Relaxed structures from a DFT study of pyridine adsorbed on bare C54-TiSi2(001)

They can include metastable forms and reference structures, such as a clean host or a free molecule. Learned potentials proposed many of the starting structures, and made any amorphous part.

A slab (5 C, 5 H, 1 N, 64 Si and 32 Ti atoms), relaxed in r2SCAN+rVV10 with the first 48 atoms held:
107
Lattice="12.5473 0 0 -1.763 12.492 0 0 0 27" pbc="T T F"
Si 4.962 0.254 5
Ti 2.242 0.781 5
Si 12.07 1.307 5
Si 9.447 1.816 5
Ti 6.727 2.342 5
Si 4.008 2.869 5
Si 1.384 3.377 5
Ti 11.212 3.904 5
Si 8.493 4.43 5
Si 5.869 4.939 5
Ti 3.15 5.465 5
Si 0.43 5.992 5
Si 10.354 6.5 5
Ti 7.635 7.027 5
Si 4.915 7.553 5
Si 2.292 8.062 5
Ti -0.428 8.588 5
Si 9.4 9.115 5
Si 6.776 9.623 5
Ti 4.057 10.15 5
Si 1.337 10.676 5
Si -1.286 11.184 5
Ti 8.542 11.711 5
Si 5.822 12.238 5
Ti 0 0 7.127
Si 9.828 0.527 7.127
Si 7.204 1.035 7.127
Ti 4.485 1.562 7.127
Si 1.765 2.088 7.127
Si 11.689 2.596 7.127
Ti 8.97 3.123 7.127
Si 6.25 3.65 7.127
Si 3.627 4.158 7.127
Ti 0.907 4.684 7.127
Si 10.735 5.211 7.127
Si 8.112 5.719 7.127
Ti 5.392 6.246 7.127
Si 2.673 6.773 7.127
Si 0.049 7.281 7.127
Ti 9.877 7.808 7.127
Si 7.157 8.334 7.127
Si 4.534 8.842 7.127
Ti 1.815 9.369 7.127
Si -0.905 9.896 7.127
Si 9.019 10.404 7.127
Ti 6.299 10.931 7.127
Si 3.58 11.457 7.127
Si 0.956 11.965 7.127
Ti 6.275 0.002 9.245
Ti 2.691 3.123 9.233
Ti 11.652 6.24 9.243
Ti 8.095 9.373 9.248
Si 3.538 0.575 9.28
Si 0.902 1.071 9.257
Ti 10.756 1.564 9.338
Si 8.059 2.057 9.26
Si 5.425 2.559 9.289
Si -0.043 3.702 9.292
Si 9.869 4.193 9.259
Ti 7.166 4.688 9.339
Si 4.463 5.209 9.251
Si 1.851 5.688 9.311
Si 8.922 6.824 9.29
Si 6.309 7.312 9.283
Si 0.892 8.297 9.291
Si 10.826 8.787 9.289
Si 5.357 9.925 9.313
Si 2.744 10.414 9.264
Ti 0.036 10.924 9.339
Si 9.881 11.427 9.258
Si 7.248 11.919 9.29
Ti 3.6 7.822 9.378
Si 11.274 0.049 11.381
Ti 8.571 0.731 11.392
Si 5.792 1.217 11.443
Si 3.161 1.918 11.436
Ti 0.387 2.393 11.388
Si 10.238 3.077 11.382
Si 7.696 3.18 11.382
Ti 4.991 3.904 11.377
Si 2.325 4.324 11.414
Ti 9.333 5.508 11.394
Si 6.586 6.138 11.396
Si 4.034 6.364 11.434
Si 11.243 7.457 11.443
Si 8.559 8.163 11.437
Si 0.611 9.462 11.404
Ti 10.432 10.114 11.385
Si 4.884 11.261 11.428
Ti 2.182 11.744 11.369
Si -0.504 12.438 11.373
Si -0.482 5.048 11.466
Ti 1.401 6.954 11.504
Ti 5.884 8.625 11.487
Si 3.136 9.304 11.505
Si 7.684 10.597 11.451
N 3.109 7.036 13.02
C 3.44 8.469 13.266
H 5.311 9.599 13.746
C 4.829 8.619 13.783
H 2.695 8.904 13.954
C 3.48 6.194 14.082
H 2.898 5.288 14.211
C 5.378 7.608 14.516
C 4.605 6.441 14.804
H 6.379 7.706 14.923
H 4.928 5.737 15.559

A slab (5 C, 5 H, 1 N, 64 Si and 32 Ti atoms), relaxed in r2SCAN+rVV10 with the first 48 atoms held:
107
Lattice="12.5473 0 0 -1.763 12.492 0 0 0 27" pbc="T T F"
Si 4.962 0.254 5
Ti 2.242 0.781 5
Si 12.07 1.307 5
Si 9.447 1.816 5
Ti 6.727 2.342 5
Si 4.008 2.869 5
Si 1.384 3.377 5
Ti 11.212 3.904 5
Si 8.493 4.43 5
Si 5.869 4.939 5
Ti 3.15 5.465 5
Si 0.43 5.992 5
Si 10.354 6.5 5
Ti 7.635 7.027 5
Si 4.915 7.553 5
Si 2.292 8.062 5
Ti -0.428 8.588 5
Si 9.4 9.115 5
Si 6.776 9.623 5
Ti 4.057 10.15 5
Si 1.337 10.676 5
Si -1.286 11.184 5
Ti 8.542 11.711 5
Si 5.822 12.238 5
Ti 0 0 7.127
Si 9.828 0.527 7.127
Si 7.204 1.035 7.127
Ti 4.485 1.562 7.127
Si 1.765 2.088 7.127
Si 11.689 2.596 7.127
Ti 8.97 3.123 7.127
Si 6.25 3.65 7.127
Si 3.627 4.158 7.127
Ti 0.907 4.684 7.127
Si 10.735 5.211 7.127
Si 8.112 5.719 7.127
Ti 5.392 6.246 7.127
Si 2.673 6.773 7.127
Si 0.049 7.281 7.127
Ti 9.877 7.808 7.127
Si 7.157 8.334 7.127
Si 4.534 8.842 7.127
Ti 1.815 9.369 7.127
Si -0.905 9.896 7.127
Si 9.019 10.404 7.127
Ti 6.299 10.931 7.127
Si 3.58 11.457 7.127
Si 0.956 11.965 7.127
Ti 2.694 3.122 9.247
Ti -0.877 6.246 9.247
Ti 8.092 9.37 9.245
Ti 4.514 12.491 9.246
Si 3.542 0.578 9.289
Si 0.908 1.072 9.261
Ti 10.759 1.562 9.348
Si 8.058 2.059 9.264
Si 5.431 2.545 9.289
Si -0.039 3.701 9.289
Si 9.88 4.194 9.261
Ti 7.18 4.685 9.331
Si 4.49 5.178 9.263
Si 1.854 5.666 9.289
Si 8.924 6.824 9.287
Si 6.294 7.337 9.289
Ti 3.599 7.806 9.343
Si 0.91 8.3 9.26
Si 10.823 8.788 9.286
Si 5.366 9.925 9.333
Si 2.734 10.436 9.252
Ti 0.026 10.93 9.348
Si 9.875 11.429 9.259
Si 7.244 11.914 9.295
Si 11.299 0.044 11.395
Ti 8.598 0.745 11.393
Ti 0.367 2.394 11.388
Si 10.225 3.082 11.394
Si 7.71 3.191 11.394
Ti 5.022 3.852 11.394
Ti 9.333 5.51 11.391
Si 6.639 6.152 11.379
Si 4.111 6.275 11.391
Ti 1.44 6.976 11.383
Si 8.584 8.175 11.428
Si 3.061 9.32 11.361
Si 0.546 9.406 11.399
Ti 10.44 10.116 11.38
Si 7.677 10.584 11.45
Ti 2.188 11.756 11.382
Si -0.492 12.46 11.395
Si 5.846 1.2 11.453
Si 3.114 1.938 11.469
Si 2.287 4.298 11.472
Si -0.481 5.063 11.471
Si 11.247 7.419 11.474
Si 4.928 11.331 11.467
Ti 5.791 8.635 11.555
N 5.713 8.632 13.804
H 7.276 7.291 13.941
H 4.155 9.985 13.906
C 6.569 7.875 14.517
C 4.831 9.378 14.496
C 6.569 7.83 15.898
C 4.773 9.393 15.879
H 7.284 7.196 16.406
H 4.04 10.02 16.369
C 5.655 8.604 16.601
H 5.632 8.592 17.684

A slab (5 C, 5 H, 1 N, 64 Si and 32 Ti atoms), relaxed in r2SCAN+rVV10 with the first 48 atoms held:
107
Lattice="12.5473 0 0 -1.763 12.492 0 0 0 27" pbc="T T F"
Si 4.962 0.254 5
Ti 2.242 0.781 5
Si 12.07 1.307 5
Si 9.447 1.816 5
Ti 6.727 2.342 5
Si 4.008 2.869 5
Si 1.384 3.377 5
Ti 11.212 3.904 5
Si 8.493 4.43 5
Si 5.869 4.939 5
Ti 3.15 5.465 5
Si 0.43 5.992 5
Si 10.354 6.5 5
Ti 7.635 7.027 5
Si 4.915 7.553 5
Si 2.292 8.062 5
Ti -0.428 8.588 5
Si 9.4 9.115 5
Si 6.776 9.623 5
Ti 4.057 10.15 5
Si 1.337 10.676 5
Si -1.286 11.184 5
Ti 8.542 11.711 5
Si 5.822 12.238 5
Ti 0 0 7.127
Si 9.828 0.527 7.127
Si 7.204 1.035 7.127
Ti 4.485 1.562 7.127
Si 1.765 2.088 7.127
Si 11.689 2.596 7.127
Ti 8.97 3.123 7.127
Si 6.25 3.65 7.127
Si 3.627 4.158 7.127
Ti 0.907 4.684 7.127
Si 10.735 5.211 7.127
Si 8.112 5.719 7.127
Ti 5.392 6.246 7.127
Si 2.673 6.773 7.127
Si 0.049 7.281 7.127
Ti 9.877 7.808 7.127
Si 7.157 8.334 7.127
Si 4.534 8.842 7.127
Ti 1.815 9.369 7.127
Si -0.905 9.896 7.127
Si 9.019 10.404 7.127
Ti 6.299 10.931 7.127
Si 3.58 11.457 7.127
Si 0.956 11.965 7.127
Ti 2.709 3.13 9.244
Ti -0.879 6.249 9.232
Ti 8.086 9.362 9.236
Si 9.868 11.437 9.248
Ti 4.503 12.487 9.242
Si 3.526 0.582 9.297
Si 0.912 1.08 9.298
Si 8.046 2.054 9.278
Si 5.441 2.538 9.288
Si -0.04 3.682 9.317
Si 9.9 4.176 9.256
Si 4.496 5.177 9.258
Si 1.857 5.67 9.289
Si 8.936 6.814 9.282
Si 6.297 7.315 9.258
Ti 3.605 7.807 9.342
Si 0.91 8.302 9.258
Si 10.821 8.798 9.281
Si 5.35 9.947 9.29
Si 2.712 10.445 9.261
Ti 0.01 10.945 9.348
Si 7.252 11.909 9.295
Ti 10.749 1.566 9.377
Ti 7.197 4.67 9.356
Si 11.174 0.026 11.448
Ti 8.607 0.717 11.414
Si 3.13 1.911 11.439
Si 7.779 3.178 11.426
Ti 5.04 3.858 11.384
Si 2.266 4.354 11.443
Si -0.499 5.054 11.417
Ti 9.352 5.496 11.378
Si 6.662 6.203 11.381
Si 4.137 6.288 11.384
Ti 1.431 6.984 11.388
Si 11.208 7.44 11.443
Si 8.557 8.17 11.444
Ti 5.776 8.639 11.384
Si 3.085 9.33 11.383
Si 0.558 9.429 11.375
Ti 10.408 10.113 11.369
Si 7.717 10.555 11.45
Ti 2.189 11.763 11.399
Si -0.596 12.414 11.414
Si 5.895 1.211 11.454
Ti 0.407 2.396 11.519
Si 10.299 3.075 11.492
Si 4.928 11.311 11.469
N 11.053 2.296 12.982
C 10.553 0.927 13.183
H 9.443 0.948 13.405
C 12.075 2.768 13.794
H -0.331 3.842 13.814
C 11.241 0.141 14.202
H 9.059 11.657 14.425
C 0.277 1.919 14.565
C 12.396 0.57 14.771
H 1.108 2.326 15.125
H -1.359 12.42 15.443

A slab (5 C, 5 H, 1 N, 64 Si and 32 Ti atoms), relaxed in r2SCAN+rVV10 with the first 48 atoms held:
107
Lattice="12.5473 0 0 -1.763 12.492 0 0 0 27" pbc="T T F"
Si 4.962 0.254 5
Ti 2.242 0.781 5
Si 12.07 1.307 5
Si 9.447 1.816 5
Ti 6.727 2.342 5
Si 4.008 2.869 5
Si 1.384 3.377 5
Ti 11.212 3.904 5
Si 8.493 4.43 5
Si 5.869 4.939 5
Ti 3.15 5.465 5
Si 0.43 5.992 5
Si 10.354 6.5 5
Ti 7.635 7.027 5
Si 4.915 7.553 5
Si 2.292 8.062 5
Ti -0.428 8.588 5
Si 9.4 9.115 5
Si 6.776 9.623 5
Ti 4.057 10.15 5
Si 1.337 10.676 5
Si -1.286 11.184 5
Ti 8.542 11.711 5
Si 5.822 12.238 5
Ti 0 0 7.127
Si 9.828 0.527 7.127
Si 7.204 1.035 7.127
Ti 4.485 1.562 7.127
Si 1.765 2.088 7.127
Si 11.689 2.596 7.127
Ti 8.97 3.123 7.127
Si 6.25 3.65 7.127
Si 3.627 4.158 7.127
Ti 0.907 4.684 7.127
Si 10.735 5.211 7.127
Si 8.112 5.719 7.127
Ti 5.392 6.246 7.127
Si 2.673 6.773 7.127
Si 0.049 7.281 7.127
Ti 9.877 7.808 7.127
Si 7.157 8.334 7.127
Si 4.534 8.842 7.127
Ti 1.815 9.369 7.127
Si -0.905 9.896 7.127
Si 9.019 10.404 7.127
Ti 6.299 10.931 7.127
Si 3.58 11.457 7.127
Si 0.956 11.965 7.127
Ti 10.763 1.552 9.228
Si 8.051 2.058 9.247
Si 0.892 8.346 9.25
Si 2.732 10.433 9.246
Ti 4.503 12.488 9.241
Si 3.545 0.528 9.259
Si 0.929 1.053 9.256
Si 5.436 2.549 9.274
Ti 2.724 3.115 9.291
Si -0.014 3.644 9.251
Si 9.926 4.11 9.308
Si 4.48 5.202 9.26
Si 1.838 5.687 9.25
Ti -0.87 6.251 9.346
Si 6.372 7.27 9.279
Ti 3.602 7.802 9.345
Si 10.773 8.866 9.258
Ti 8.078 9.376 9.323
Si 5.346 9.951 9.266
Ti 0.008 10.947 9.327
Si 9.826 11.505 9.266
Si 7.236 11.957 9.277
Ti 7.173 4.686 9.367
Si 8.942 6.759 9.41
Ti 4.967 3.848 11.349
Si -0.309 4.823 11.346
Ti 1.398 7.025 11.318
Ti 5.744 8.632 11.313
Ti 10.308 10.216 11.335
Si 11.194 0.327 11.424
Ti 8.501 0.773 11.408
Si 5.788 1.197 11.44
Si 3.232 1.729 11.378
Ti 0.501 2.378 11.389
Si 7.764 3.246 11.353
Si 2.243 4.526 11.388
Si 4.092 6.281 11.429
Si 11 7.715 11.437
Si 3.014 9.3 11.353
Si 0.464 9.431 11.398
Si 4.931 11.268 11.438
Ti 2.175 11.702 11.392
Si -0.534 12.409 11.375
Si 10.332 2.684 11.465
Si 7.525 10.739 11.505
Ti 9.556 5.226 11.598
Si 6.592 6.214 11.566
Si 8.326 8.604 11.901
N 7.938 6.051 12.809
C 10.168 6.954 13.254
C 8.672 7.258 13.275
C 8.244 4.81 13.402
H 7.435 4.171 13.742
C 10.534 5.61 13.704
H 10.737 7.723 13.784
C 9.562 4.626 13.878
H 11.545 5.424 14.046
H 9.824 3.666 14.305
H 8.322 7.562 14.27

A slab (5 C, 5 H, 1 N, 64 Si and 32 Ti atoms), relaxed in rev-vdW-DF2 with the first 48 atoms held:
107
Lattice="12.6175 0 0 -1.7729 12.5619 0 0 0 27.1512" pbc="T T F"
Si 4.99 0.255 5.028
Ti 2.255 0.785 5.028
Si 12.138 1.314 5.028
Si 9.5 1.826 5.028
Ti 6.765 2.355 5.028
Si 4.03 2.885 5.028
Si 1.392 3.396 5.028
Ti 11.275 3.926 5.028
Si 8.541 4.455 5.028
Si 5.902 4.967 5.028
Ti 3.168 5.496 5.028
Si 0.432 6.026 5.028
Si 10.412 6.536 5.028
Ti 7.678 7.066 5.028
Si 4.942 7.595 5.028
Si 2.305 8.107 5.028
Ti -0.43 8.636 5.028
Si 9.453 9.166 5.028
Si 6.814 9.677 5.028
Ti 4.08 10.207 5.028
Si 1.344 10.736 5.028
Si -1.293 11.247 5.028
Ti 8.59 11.777 5.028
Si 5.855 12.306 5.028
Ti 0 0 7.167
Si 9.883 0.53 7.167
Si 7.244 1.041 7.167
Ti 4.51 1.571 7.167
Si 1.775 2.1 7.167
Si 11.755 2.611 7.167
Ti 9.02 3.141 7.167
Si 6.285 3.67 7.167
Si 3.647 4.181 7.167
Ti 0.912 4.71 7.167
Si 10.795 5.24 7.167
Si 8.157 5.751 7.167
Ti 5.422 6.281 7.167
Si 2.688 6.811 7.167
Si 0.049 7.322 7.167
Ti 9.932 7.852 7.167
Si 7.197 8.381 7.167
Si 4.559 8.892 7.167
Ti 1.825 9.421 7.167
Si -0.91 9.951 7.167
Si 9.069 10.462 7.167
Ti 6.334 10.992 7.167
Si 3.6 11.521 7.167
Si 0.961 12.032 7.167
Ti 6.309 0.004 9.305
Si 3.564 0.576 9.326
Si 0.903 1.069 9.311
Si 8.107 2.078 9.314
Si 5.447 2.582 9.336
Ti 2.706 3.139 9.286
Si -0.032 3.716 9.343
Si 9.925 4.204 9.312
Si 4.495 5.24 9.295
Ti 11.716 6.274 9.298
Si 8.982 6.848 9.335
Si 6.343 7.338 9.337
Si 10.881 8.841 9.335
Ti 8.146 9.423 9.308
Si 2.748 10.473 9.309
Si 9.938 11.5 9.311
Si 7.277 11.994 9.335
Ti 10.817 1.57 9.379
Ti 7.21 4.713 9.38
Si 1.849 5.727 9.361
Ti 3.62 7.871 9.424
Si 0.902 8.354 9.351
Si 5.403 9.97 9.358
Ti 0.033 10.985 9.38
Si 11.325 0.074 11.448
Ti 8.601 0.746 11.445
Ti 0.408 2.396 11.444
Si 10.311 3.06 11.445
Si 7.73 3.227 11.447
Ti 5.005 3.94 11.427
Ti 9.417 5.524 11.448
Ti 10.466 10.174 11.436
Ti 2.21 11.809 11.418
Si -0.496 12.476 11.437
Si 5.807 1.262 11.499
Si 3.19 1.912 11.499
Si 2.331 4.367 11.469
Si -0.441 5.058 11.521
Si 6.651 6.148 11.468
Si 4.065 6.429 11.485
Si 11.307 7.531 11.497
Si 8.629 8.149 11.479
Ti 5.934 8.653 11.535
Si 0.603 9.547 11.477
Si 7.681 10.697 11.496
Si 4.932 11.28 11.473
Ti 1.415 7.005 11.564
Si 3.161 9.35 11.569
N 3.116 7.076 13.084
C 3.436 8.513 13.339
C 4.841 8.687 13.807
H 5.275 9.696 13.821
H 2.688 8.944 14.04
C 3.556 6.213 14.113
H 2.98 5.298 14.272
C 5.464 7.655 14.472
C 4.733 6.459 14.765
H 6.484 7.775 14.845
H 5.118 5.737 15.486

A slab (5 C, 5 H, 1 N, 64 Si and 32 Ti atoms), relaxed in vdW-DF2 with the first 48 atoms held:
107
Lattice="12.8861 0 0 -1.8106 12.8293 0 0 0 27.729" pbc="T T F"
Si 5.096 0.261 5.135
Ti 2.303 0.802 5.135
Si 12.396 1.342 5.135
Si 9.702 1.865 5.135
Ti 6.909 2.405 5.135
Si 4.116 2.946 5.135
Si 1.421 3.468 5.135
Ti 11.515 4.009 5.135
Si 8.722 4.55 5.135
Si 6.028 5.072 5.135
Ti 3.235 5.613 5.135
Si 0.442 6.154 5.135
Si 10.634 6.676 5.135
Ti 7.841 7.217 5.135
Si 5.048 7.757 5.135
Si 2.354 8.28 5.135
Ti -0.44 8.82 5.135
Si 9.654 9.361 5.135
Si 6.959 9.883 5.135
Ti 4.166 10.424 5.135
Si 1.373 10.964 5.135
Si -1.321 11.486 5.135
Ti 8.773 12.027 5.135
Si 5.979 12.568 5.135
Ti 0 0 7.319
Si 10.093 0.541 7.319
Si 7.399 1.063 7.319
Ti 4.606 1.604 7.319
Si 1.813 2.144 7.319
Si 12.005 2.666 7.319
Ti 9.212 3.207 7.319
Si 6.419 3.749 7.319
Si 3.725 4.27 7.319
Ti 0.931 4.811 7.319
Si 11.025 5.352 7.319
Si 8.331 5.873 7.319
Ti 5.538 6.415 7.319
Si 2.745 6.956 7.319
Si 0.05 7.478 7.319
Ti 10.144 8.019 7.319
Si 7.35 8.559 7.319
Si 4.656 9.081 7.319
Ti 1.864 9.622 7.319
Si -0.929 10.163 7.319
Si 9.262 10.685 7.319
Ti 6.469 11.226 7.319
Si 3.677 11.766 7.319
Si 0.982 12.288 7.319
Si 10.06 4.336 9.44
Si 7.293 12.361 9.444
Si 3.66 0.571 9.49
Ti 11.003 1.645 9.544
Si 8.221 2.198 9.489
Si 5.601 2.671 9.465
Ti 2.815 3.168 9.549
Si 0.14 3.707 9.46
Si 4.559 5.345 9.516
Si 1.889 5.85 9.528
Si 9.174 7.061 9.476
Si 6.504 7.461 9.54
Si 0.94 8.503 9.513
Si 11.114 9.008 9.497
Si 5.524 10.22 9.549
Si 2.826 10.637 9.463
Si 10.227 11.738 9.485
Ti 4.612 12.817 9.513
Si 0.892 1.026 9.556
Ti 7.391 4.848 9.575
Ti 11.98 6.371 9.555
Ti 3.733 8.018 9.627
Ti 8.285 9.693 9.58
Ti 0.032 11.188 9.574
Si 8.795 12.298 11.38
Si 11.316 3.678 11.457
Ti 2.135 11.905 11.542
Ti 8.367 0.802 11.592
Ti 0.703 2.53 11.622
Ti 5.279 3.991 11.578
Ti 9.691 5.739 11.603
Ti 6.056 8.876 11.637
Ti 10.744 10.414 11.639
Si 8.755 3.332 11.745
Si 6.875 6.308 11.736
Ti 1.469 7.119 11.685
Si 11.498 7.872 11.708
Si 8.933 8.211 11.675
Si 0.683 9.617 11.676
Si 3.31 1.537 11.754
Si 4.406 6.568 11.787
Si 3.231 9.486 11.843
Si 4.853 11.384 11.788
Si -0.652 12.763 11.759
Si 5.84 0.758 12.184
Si 2.84 3.781 12.205
Si -0.626 5.734 12.467
Si 8.188 10.256 12.569
N 3.179 7.096 13.27
C 3.368 8.579 13.602
H 2.501 8.899 14.203
H 5.124 9.77 14.339
C 3.355 6.292 14.444
C 4.642 8.798 14.371
H 2.785 5.375 14.498
C 5.072 7.828 15.225
C 4.288 6.621 15.379
H 5.965 7.968 15.822
H 4.453 5.968 16.225

A slab (5 C, 5 H, 1 N, 64 Si and 32 Ti atoms), relaxed in optB88-vdW with the first 48 atoms held:
107
Lattice="12.6778 0 0 -1.7814 12.6219 0 0 0 27.2808" pbc="T T F"
Si 5.014 0.257 5.052
Ti 2.265 0.789 5.052
Si 12.195 1.321 5.052
Si 9.545 1.835 5.052
Ti 6.797 2.366 5.052
Si 4.05 2.899 5.052
Si 1.398 3.412 5.052
Ti 11.329 3.945 5.052
Si 8.581 4.476 5.052
Si 5.93 4.99 5.052
Ti 3.183 5.522 5.052
Si 0.434 6.054 5.052
Si 10.462 6.568 5.052
Ti 7.714 7.1 5.052
Si 4.966 7.632 5.052
Si 2.316 8.146 5.052
Ti -0.433 8.677 5.052
Si 9.498 9.21 5.052
Si 6.847 9.723 5.052
Ti 4.099 10.256 5.052
Si 1.351 10.787 5.052
Si -1.299 11.3 5.052
Ti 8.631 11.833 5.052
Si 5.883 12.365 5.052
Ti 0 0 7.201
Si 9.93 0.532 7.201
Si 7.279 1.046 7.201
Ti 4.532 1.578 7.201
Si 1.783 2.11 7.201
Si 11.811 2.623 7.201
Ti 9.063 3.156 7.201
Si 6.315 3.688 7.201
Si 3.665 4.201 7.201
Ti 0.916 4.733 7.201
Si 10.847 5.265 7.201
Si 8.196 5.779 7.201
Ti 5.448 6.311 7.201
Si 2.701 6.843 7.201
Si 0.049 7.357 7.201
Ti 9.98 7.889 7.201
Si 7.231 8.421 7.201
Si 4.581 8.934 7.201
Ti 1.834 9.466 7.201
Si -0.914 9.999 7.201
Si 9.113 10.512 7.201
Ti 6.364 11.045 7.201
Si 3.617 11.576 7.201
Si 0.966 12.089 7.201
Ti 6.341 0.001 9.338
Ti 2.72 3.153 9.321
Si 4.516 5.265 9.329
Ti 11.77 6.306 9.329
Ti 8.183 9.468 9.334
Si 2.763 10.519 9.345
Si 9.995 11.551 9.349
Si 3.58 0.587 9.367
Si 0.901 1.081 9.351
Ti 10.867 1.579 9.434
Si 8.153 2.08 9.355
Si 5.477 2.582 9.379
Si -0.034 3.748 9.383
Si 9.961 4.231 9.352
Ti 7.243 4.734 9.437
Si 1.861 5.745 9.408
Si 9.019 6.901 9.382
Si 6.372 7.379 9.377
Si 0.91 8.384 9.388
Si 10.937 8.87 9.375
Si 5.424 10.024 9.406
Ti 0.038 11.037 9.439
Si 7.315 12.035 9.379
Ti 3.638 7.907 9.468
Ti 2.198 11.859 11.446
Si 11.382 0.036 11.498
Ti 8.654 0.727 11.476
Ti 0.397 2.427 11.473
Si 10.359 3.12 11.499
Si 7.79 3.2 11.504
Ti 5.046 3.957 11.456
Si 2.361 4.352 11.533
Ti 9.427 5.564 11.477
Si 6.654 6.197 11.513
Si 4.085 6.445 11.532
Si 0.631 9.553 11.522
Ti 10.554 10.22 11.464
Si 4.937 11.362 11.533
Si -0.521 12.581 11.494
Si 5.827 1.238 11.559
Si 3.213 1.937 11.561
Si -0.49 5.138 11.605
Ti 1.419 7.025 11.602
Si 11.353 7.531 11.567
Si 8.668 8.265 11.561
Ti 5.96 8.706 11.575
Si 3.174 9.404 11.625
Si 7.769 10.687 11.58
N 3.136 7.113 13.13
C 3.466 8.553 13.386
C 4.866 8.707 13.882
H 5.329 9.701 13.871
H 2.721 8.98 14.087
C 3.534 6.259 14.181
H 2.956 5.346 14.317
C 5.442 7.684 14.592
C 4.683 6.504 14.878
H 6.452 7.787 14.986
H 5.032 5.788 15.617

The free adsorbate (5 C, 5 H and 1 N atoms), relaxed in optB88-vdW:
11
pbc="F F F"
C 0 1.177 0.196
C -1.193 0.49 -0.011
C -1.139 -0.884 -0.237
N 0 -1.588 -0.265
C 1.14 -0.913 -0.063
C 1.193 0.461 0.17
H 0 2.25 0.374
H -2.15 1.006 0.003
H -2.056 -1.45 -0.405
H 2.057 -1.502 -0.09
H 2.149 0.953 0.327

A slab (64 Si and 32 Ti atoms), relaxed in vdW-DF2 with the first 48 atoms held:
96
Lattice="12.8861 0 0 -1.8106 12.8293 0 0 0 27.729" pbc="T T F"
Si 5.096 0.261 5.135
Ti 2.303 0.802 5.135
Si 12.396 1.342 5.135
Si 9.702 1.865 5.135
Ti 6.909 2.405 5.135
Si 4.116 2.946 5.135
Si 1.421 3.468 5.135
Ti 11.515 4.009 5.135
Si 8.722 4.55 5.135
Si 6.028 5.072 5.135
Ti 3.235 5.613 5.135
Si 0.442 6.154 5.135
Si 10.634 6.676 5.135
Ti 7.841 7.217 5.135
Si 5.048 7.757 5.135
Si 2.354 8.28 5.135
Ti -0.44 8.82 5.135
Si 9.654 9.361 5.135
Si 6.959 9.883 5.135
Ti 4.166 10.424 5.135
Si 1.373 10.964 5.135
Si -1.321 11.486 5.135
Ti 8.773 12.027 5.135
Si 5.979 12.568 5.135
Ti 0 0 7.319
Si 10.093 0.541 7.319
Si 7.399 1.063 7.319
Ti 4.606 1.604 7.319
Si 1.813 2.144 7.319
Si 12.005 2.666 7.319
Ti 9.212 3.207 7.319
Si 6.419 3.749 7.319
Si 3.725 4.27 7.319
Ti 0.931 4.811 7.319
Si 11.025 5.352 7.319
Si 8.331 5.873 7.319
Ti 5.538 6.415 7.319
Si 2.745 6.956 7.319
Si 0.05 7.478 7.319
Ti 10.144 8.019 7.319
Si 7.35 8.559 7.319
Si 4.656 9.081 7.319
Ti 1.864 9.622 7.319
Si -0.929 10.163 7.319
Si 9.262 10.685 7.319
Ti 6.469 11.226 7.319
Si 3.677 11.766 7.319
Si 0.982 12.288 7.319
Si 5.583 2.614 9.396
Si 3.662 0.545 9.471
Si 0.922 1.033 9.543
Ti 11.05 1.621 9.512
Si 8.286 2.235 9.54
Si 0.168 3.7 9.483
Si 10.062 4.322 9.462
Si 4.745 5.229 9.459
Si 1.793 5.849 9.491
Si 9.106 7.042 9.528
Si 0.927 8.558 9.488
Si 11.096 9.018 9.492
Si 2.836 10.597 9.49
Si 10.211 11.757 9.488
Si 7.284 12.371 9.481
Ti 4.621 12.826 9.541
Ti 2.826 3.209 9.599
Ti 7.373 4.859 9.561
Ti -0.887 6.389 9.567
Si 6.494 7.444 9.573
Ti 3.74 7.971 9.558
Ti 8.282 9.678 9.601
Si 5.528 10.231 9.563
Ti 0.018 11.211 9.574
Si 11.408 3.704 11.382
Si 3.372 5.598 11.425
Si 8.826 12.399 11.401
Ti 2.154 11.893 11.545
Ti 8.344 0.882 11.63
Ti 5.433 3.703 11.594
Ti 9.706 5.692 11.63
Ti 1.352 7.172 11.596
Ti 10.686 10.406 11.613
Si 3.436 1.569 11.658
Ti 0.76 2.501 11.654
Si 8.219 3.532 11.738
Si 11.399 7.876 11.688
Ti 6.074 8.921 11.682
Si 3.187 9.436 11.656
Si 0.643 9.648 11.679
Si -0.702 12.757 11.735
Si 5.948 6.274 11.752
Si 8.86 8.128 11.79
Si 4.915 11.368 11.832
Si 5.846 0.693 12.255
Si -0.674 5.768 12.496
Si 8.175 10.257 12.482
Si 2.924 3.606 12.719
